Relaxed crystal structures

Th3InC2 (P63/mmc), relaxed in r2SCAN:
{"group": "P6_3/mmc", "cell": {"a": 3.782, "c": 22.856}, "sites": [["Th", "2a", 0, 0, 0], ["Th", "4f", "1/3", "2/3", 0.1297], ["In", "2b", 0, 0, 0.25], ["C", "4f", "1/3", "2/3", 0.573]]}

Hf3CdC2 (P63/mmc), relaxed in r2SCAN:
{"group": "P6_3/mmc", "cell": {"a": 3.292, "c": 20.314}, "sites": [["Hf", "2a", 0, 0, 0], ["Hf", "4f", "1/3", "2/3", 0.1256], ["Cd", "2b", 0, 0, 0.25], ["C", "4f", "1/3", "2/3", 0.5684]]}

Ti3C2Bi (P63/mmc), relaxed in r2SCAN:
{"group": "P6_3/mmc", "cell": {"a": 3.213, "c": 18.698}, "sites": [["Ti", "2a", 0, 0, 0], ["Ti", "4f", "1/3", "2/3", 0.1207], ["C", "4f", "1/3", "2/3", 0.5684], ["Bi", "2b", 0, 0, 0.25]]}

Ti3C2Sb (P63/mmc), relaxed in PBEsol:
{"group": "P6_3/mmc", "cell": {"a": 3.147, "c": 18.096}, "sites": [["Ti", "2a", 0, 0, 0], ["Ti", "4f", "1/3", "2/3", 0.1267], ["C", "4f", "1/3", "2/3", 0.5694], ["Sb", "2b", 0, 0, 0.25]]}
